Relaxed structures from a DFT study of the reaction In (adatom) + Al (top layer) → In (top layer) + Al (adatom) (incorporation of an adatom) on clean AlAs(110)

They can include metastable forms and reference structures, such as a clean host or a free molecule. Learned potentials proposed many of the starting structures, and made any amorphous part.

A slab (Al30As30H12In, net moment 1 μB), relaxed in r2SCAN+rVV10 with the first 24 atoms held:
73
Lattice="12.0183 0 0 0 11.331 0 0 0 25" pbc="T T F"
H 0 0.912 6
H 4.006 0.912 6
H 8.012 0.912 6
H 2.003 3.366 6.041
H 6.009 3.366 6.041
H 10.015 3.366 6.041
H 0 6.578 6
H 4.006 6.578 6
H 8.012 6.578 6
H 2.003 9.031 6.041
H 6.009 9.031 6.041
H 10.015 9.031 6.041
Al 0 0 7.29
Al 4.006 0 7.29
Al 8.012 0 7.29
As 2.003 4.249 7.29
As 6.009 4.249 7.29
As 10.015 4.249 7.29
Al 0 5.665 7.29
Al 4.006 5.665 7.29
Al 8.012 5.665 7.29
As 2.003 9.915 7.29
As 6.009 9.915 7.29
As 10.015 9.915 7.29
As 0.002 1.345 9.326
As 4 1.345 9.323
As 8.013 1.341 9.313
Al 2.002 2.769 9.284
Al 6.008 2.753 9.259
Al 10.013 2.756 9.259
As 0.011 7 9.323
As 4.001 7.013 9.314
As 8.011 7.03 9.298
Al 1.998 8.428 9.268
Al 6.001 8.428 9.267
Al 10.033 8.417 9.262
As 1.999 4.156 11.34
As 6.007 4.181 11.277
As 10.01 4.199 11.262
Al 0.005 5.605 11.332
Al 3.995 5.588 11.286
Al 8.006 5.61 11.261
As 2.002 9.804 11.314
As 6.001 9.823 11.296
As 10.032 9.788 11.302
Al 3.999 11.247 11.298
Al 8.029 11.198 11.251
Al 12.015 11.229 11.292
As 8.069 1.321 13.211
As 8.016 7.097 13.238
As 11.999 1.305 13.312
As 4.008 1.354 13.3
Al 6.053 2.718 13.256
Al 10.061 2.817 13.295
As 4.035 7.076 13.255
Al 1.96 2.738 13.401
As 12.007 6.984 13.367
Al 1.984 8.446 13.416
Al 6.026 8.538 13.424
Al 10.042 8.49 13.434
Al 0.014 4.855 14.571
Al 8.014 5.272 14.754
Al 4.022 10.833 14.864
Al 12.006 10.783 14.873
In 3.831 5.153 14.962
Al 8.032 11.1 15.192
As 6.16 3.938 15.452
As 9.879 4.001 15.533
As 2.022 9.672 15.541
As 6.029 9.721 15.555
As 9.999 9.68 15.567
As 1.85 3.743 15.682
Al 8.055 2.246 16.014

A slab (Al30As30H12In, net moment 1 μB), relaxed in r2SCAN+rVV10 with the first 24 atoms held:
73
Lattice="12.0183 0 0 0 11.331 0 0 0 25" pbc="T T F"
H 0 0.912 6
H 4.006 0.912 6
H 8.012 0.912 6
H 2.003 3.366 6.041
H 6.009 3.366 6.041
H 10.015 3.366 6.041
H 0 6.578 6
H 4.006 6.578 6
H 8.012 6.578 6
H 2.003 9.031 6.041
H 6.009 9.031 6.041
H 10.015 9.031 6.041
Al 0 0 7.29
Al 4.006 0 7.29
Al 8.012 0 7.29
As 2.003 4.249 7.29
As 6.009 4.249 7.29
As 10.015 4.249 7.29
Al 0 5.665 7.29
Al 4.006 5.665 7.29
Al 8.012 5.665 7.29
As 2.003 9.915 7.29
As 6.009 9.915 7.29
As 10.015 9.915 7.29
Al 2.007 8.414 9.249
As 8.005 1.345 9.316
As 4.012 1.35 9.321
As 12.015 1.373 9.292
Al 2.014 2.766 9.274
Al 6.012 2.768 9.279
Al 9.997 2.763 9.265
As 0.004 7 9.317
As 4.015 7.005 9.319
As 8.004 7 9.333
Al 6.011 8.432 9.277
Al 10.015 8.409 9.256
As 2.002 9.866 11.242
Al 12.009 11.268 11.239
As 2.021 4.142 11.323
As 9.997 4.141 11.305
Al 12.016 5.53 11.261
Al 4.016 5.575 11.293
Al 7.999 5.567 11.315
As 6.02 9.839 11.312
As 10.016 9.844 11.259
Al 4.021 11.267 11.304
Al 8.019 11.272 11.312
As 6.003 4.118 11.35
As 11.999 1.421 13.209
As 11.978 6.996 13.217
As 4.009 7.08 13.232
Al 1.965 8.417 13.216
As 8.056 1.311 13.349
As 8.002 6.985 13.335
Al 9.966 8.468 13.299
As 3.982 1.326 13.355
Al 6.044 2.725 13.448
Al 1.984 2.818 13.438
Al 9.999 2.84 13.429
Al 6.037 8.463 13.389
Al 7.961 10.541 14.583
Al 12.012 10.951 14.743
Al 8.053 5.114 14.878
Al 4.097 10.759 14.857
In 4.01 5.175 14.996
Al 12.009 5.436 15.188
As 1.923 9.679 15.393
As 10.155 9.66 15.523
As 1.859 3.928 15.615
As 6.14 3.876 15.619
As 10.054 4.026 15.566
As 6 9.559 15.622
Al 0.011 7.936 16.022

A slab (Al30As30H12In, net moment 1 μB), relaxed in r2SCAN+rVV10 with the first 24 atoms held:
73
Lattice="12.0183 0 0 0 11.331 0 0 0 25" pbc="T T F"
H 0 0.912 6
H 4.006 0.912 6
H 8.012 0.912 6
H 2.003 3.366 6.041
H 6.009 3.366 6.041
H 10.015 3.366 6.041
H 0 6.578 6
H 4.006 6.578 6
H 8.012 6.578 6
H 2.003 9.031 6.041
H 6.009 9.031 6.041
H 10.015 9.031 6.041
Al 0 0 7.29
Al 4.006 0 7.29
Al 8.012 0 7.29
As 2.003 4.249 7.29
As 6.009 4.249 7.29
As 10.015 4.249 7.29
Al 0 5.665 7.29
Al 4.006 5.665 7.29
Al 8.012 5.665 7.29
As 2.003 9.915 7.29
As 6.009 9.915 7.29
As 10.015 9.915 7.29
As 4.005 1.342 9.313
As 8.02 1.346 9.325
As 12.008 1.348 9.319
Al 2 2.754 9.26
Al 6.008 2.757 9.27
Al 10.013 2.772 9.276
As 4.008 7.034 9.289
As 8.02 6.999 9.325
As 12.014 7.006 9.324
Al 1.992 8.426 9.264
Al 6.03 8.424 9.263
Al 10.012 8.422 9.269
Al 4.005 5.606 11.243
As 2.002 4.181 11.28
As 6.004 4.188 11.29
As 10.009 4.157 11.325
Al 8.013 5.605 11.336
Al 12.005 5.588 11.307
As 1.98 9.822 11.29
As 6.035 9.825 11.286
As 10.02 9.771 11.33
Al 4.009 11.207 11.257
Al 8.037 11.235 11.293
Al 11.998 11.234 11.281
As 4.013 7.202 13.127
As 4.05 1.333 13.22
As 8.028 1.313 13.312
As 12.012 1.329 13.283
Al 2.018 2.713 13.258
Al 6.07 2.79 13.326
Al 10.006 2.762 13.396
As 0.028 6.971 13.357
As 7.98 6.99 13.372
Al 10.008 8.4 13.441
Al 1.973 8.527 13.411
Al 6.049 8.539 13.411
Al 8.063 4.878 14.6
In 4.015 5.352 14.847
Al 11.921 5.074 14.866
Al 0.001 10.825 14.865
Al 8.009 10.793 14.874
Al 3.997 11.088 15.168
As 1.98 3.888 15.482
As 2.005 9.704 15.547
As 10.027 9.66 15.549
As 5.976 3.859 15.61
As 10.016 3.88 15.615
As 5.988 9.703 15.561
Al 4.005 2.225 16.077

A slab (Al30As30H12In, net moment 1 μB), relaxed in r2SCAN+rVV10 with the first 24 atoms held:
73
Lattice="12.0183 0 0 0 11.331 0 0 0 25" pbc="T T F"
H 0 0.912 6
H 4.006 0.912 6
H 8.012 0.912 6
H 2.003 3.366 6.041
H 6.009 3.366 6.041
H 10.015 3.366 6.041
H 0 6.578 6
H 4.006 6.578 6
H 8.012 6.578 6
H 2.003 9.031 6.041
H 6.009 9.031 6.041
H 10.015 9.031 6.041
Al 0 0 7.29
Al 4.006 0 7.29
Al 8.012 0 7.29
As 2.003 4.249 7.29
As 6.009 4.249 7.29
As 10.015 4.249 7.29
Al 0 5.665 7.29
Al 4.006 5.665 7.29
Al 8.012 5.665 7.29
As 2.003 9.915 7.29
As 6.009 9.915 7.29
As 10.015 9.915 7.29
Al 6.008 8.411 9.242
As 12.016 1.348 9.321
As 3.997 1.36 9.308
As 8.023 1.363 9.303
Al 1.995 2.772 9.281
Al 6.008 2.763 9.271
Al 10.023 2.773 9.275
As 0.003 7.001 9.325
As 4.003 7.003 9.321
As 8.014 7.002 9.326
Al 2.001 8.422 9.266
Al 10.02 8.415 9.264
As 6.017 9.892 11.208
As 2 4.147 11.332
As 6.005 4.139 11.311
As 10.02 4.15 11.321
Al 0.001 5.582 11.31
Al 4.003 5.566 11.296
Al 8.009 5.558 11.298
As 1.988 9.831 11.293
As 10.029 9.802 11.303
Al 3.977 11.27 11.279
Al 8.057 11.259 11.26
Al 12.009 11.27 11.309
As 4.015 7.057 13.231
Al 6.013 8.451 13.169
As 8.039 1.345 13.266
As 4 1.357 13.296
As 12.011 1.377 13.324
As 0.005 7.011 13.319
As 7.988 6.989 13.294
Al 2.003 2.817 13.449
Al 6.029 2.763 13.385
Al 10.006 2.831 13.44
Al 2.006 8.443 13.355
Al 10.001 8.412 13.376
Al 0.001 10.841 14.849
Al 3.91 10.835 14.819
Al 8.126 10.847 14.809
Al 12.005 5.178 14.914
Al 7.96 5.331 15.154
In 4.098 5.378 15.298
As 6.026 9.719 15.346
As 1.98 9.627 15.534
As 10.042 9.626 15.537
As 6.146 3.775 15.558
As 1.922 3.963 15.622
As 9.996 4.06 15.567
Al 6.205 7.231 16.211
